Relaxed surfaces of AlRe3O12 (R3c)

Miller indices refer to the conventional cell with roughly a = 8.4 Å, c = 26.9 Å. A slab's termination, or an adsorbate's site, needn't be the most stable one. Unless it was free, the lattice is the bulk crystal's, which may come from another functional.

A (11-20) slab (6 Al, 72 O and 18 Re atoms), relaxed in r2SCAN with the first 54 atoms held:
96
Lattice="10.2066 0 0 3.3426 12.7696 0 0 0 30.6686" pbc="T T F"
O 8.203 6.03 12.346
Re 7.892 9.483 12.315
O 3.702 0.306 12.354
O 10.169 4.015 12.528
Re 9.932 5.687 12.471
O 6.32 0.038 12.604
O 5.542 6.377 12.56
Re 2.202 1.081 12.846
O 7.631 2.531 12.816
O 12.083 9.948 12.824
O 9.352 8.823 12.877
Re 7.305 1.081 13.637
O 4.249 8.823 13.607
O 2.527 2.531 13.668
O 6.979 9.948 13.659
O 1.217 0.038 13.88
O 10.645 6.377 13.924
O 5.065 4.015 13.955
Re 4.829 5.687 14.012
O 8.805 0.306 14.13
O 3.099 6.03 14.137
Re 2.789 9.483 14.168
O 6.439 1.459 15.039
O 12.113 8.249 15.077
O 3.098 10.924 15.128
Al 0.002 0.001 15.334
Al 1.673 6.386 15.334
O 7.287 12.665 15.274
O 5.615 6.28 15.395
O 1.426 4.539 15.54
O 10.442 1.864 15.592
O 8.11 7.844 15.63
Re 1.118 3.098 16.5
O 10.476 6.691 16.539
O 4.771 12.415 16.531
O 6.737 10.399 16.713
Re 6.5 12.072 16.656
O 12.316 12.762 16.745
O 2.888 6.423 16.789
O 5.308 3.563 17.009
Re 8.976 7.466 17.032
O 4.199 8.916 17.001
O 2.577 2.438 17.062
O 7.681 2.438 17.792
O 10.411 3.563 17.844
Re 3.873 7.466 17.822
O 9.302 8.916 17.853
O 7.992 6.423 18.065
O 11.84 10.399 18.14
O 7.213 12.762 18.109
Re 11.604 12.072 18.197
O 5.373 6.691 18.315
O 9.874 12.415 18.322
Re 6.221 3.098 18.354
O 9.592 7.122 7.807
O 7.422 8.843 7.862
O 8.599 0.062 8.244
O 5.119 3.471 8.56
Re 8.414 7.831 8.798
O 7.51 2.566 9.497
O 7.407 6.543 9.603
O 11.644 10.492 9.666
Re 11.337 12.163 9.683
O 9.548 12.478 9.84
Re 5.991 3.133 9.963
O 9.165 8.761 10.035
O 5.132 1.851 10.859
O 6.186 4.638 10.882
O 8.788 0.08 11.043
O 10.737 6.254 11.099
Al 6.809 6.366 11.263
Al 8.505 12.765 11.254
O 8.075 10.97 11.367
O 1.331 1.472 11.458
O 6.904 8.238 11.53
O 5.233 1.853 19.139
O 3.002 7.857 19.211
O 6.404 4.585 19.302
Al 6.833 6.38 19.415
Al 8.481 12.751 19.405
O 10.459 6.465 19.625
O 12.408 12.638 19.57
O 6.803 8.236 19.81
O 7.858 11.023 19.786
O 7.494 2.377 20.633
Re 7.662 9.518 20.706
O 7.877 6.093 20.829
O 9.973 4.107 21.003
Re 9.666 5.778 20.986
O 5.736 0.158 21.066
O 9.181 8.951 21.172
Re 6.742 1.446 21.871
O 6.79 9.856 22.109
O 10.271 6.447 22.424
O 5.751 2.458 22.807
O 7.921 0.737 22.862

A (01-12) slab (4 Al, 48 O and 12 Re atoms), relaxed in r2SCAN with the first 30 atoms held:
64
Lattice="8.3701 0 0 0 10.2066 0 0 0 27.956" pbc="T T F"
O 1.197 1.428 11.426
O 2.988 6.531 11.426
O 8.309 3.944 11.676
O 4.246 9.047 11.676
Al 0 0.002 11.781
O 6.916 1.217 11.819
O 2.774 3.87 11.772
Al 4.185 5.105 11.781
O 5.639 6.32 11.819
O 1.411 8.974 11.772
O 5.39 3.702 12.087
O 7.165 8.805 12.087
Re 5.882 2.202 12.862
Re 6.673 7.305 12.862
O 4.481 1.336 13.24
O 8.074 6.439 13.24
O 0.257 0.235 13.645
O 3.928 5.339 13.645
O 1.728 2.577 14.218
O 2.457 7.681 14.218
O 6.703 2.527 14.311
O 5.852 7.631 14.311
Re 1.166 1.118 14.878
Re 3.019 6.221 14.878
O 2.51 0.205 15.344
O 1.675 5.308 15.344
O 6.991 5.065 15.795
O 5.564 10.169 15.795
O 0.206 1.426 16.319
O 3.979 6.53 16.319
O 4.423 3.429 7.477
O 8.132 8.532 7.477
Re 4.906 3.339 9.104
Re 7.649 8.443 9.104
O 6.597 3.09 9.19
O 5.958 8.194 9.19
O 1.351 3.414 9.388
O 2.834 8.517 9.388
O 4.123 2.023 9.896
O 0.062 7.126 9.896
O 4.452 4.842 9.978
O 8.103 9.945 9.978
Re 1.321 3.161 11.05
Re 2.864 8.264 11.05
Re 7.069 4.907 17.47
Re 5.486 10.011 17.47
O 7.183 3.192 17.931
O 5.372 8.295 17.931
O 4.056 0.557 18
Al 8.357 1.708 18.018
O 0.129 5.66 18
Al 4.198 6.812 18.018
O 6.877 0.601 18.257
O 5.678 5.704 18.257
O 1.286 2.93 18.561
O 2.899 8.034 18.561
O 1.075 0.319 18.66
O 3.11 5.422 18.66
Re 2.289 4.082 19.495
Re 1.896 9.185 19.495
O 3.51 3.165 20.222
O 0.675 8.269 20.222
O 1.35 4.718 20.749
O 2.835 9.821 20.749
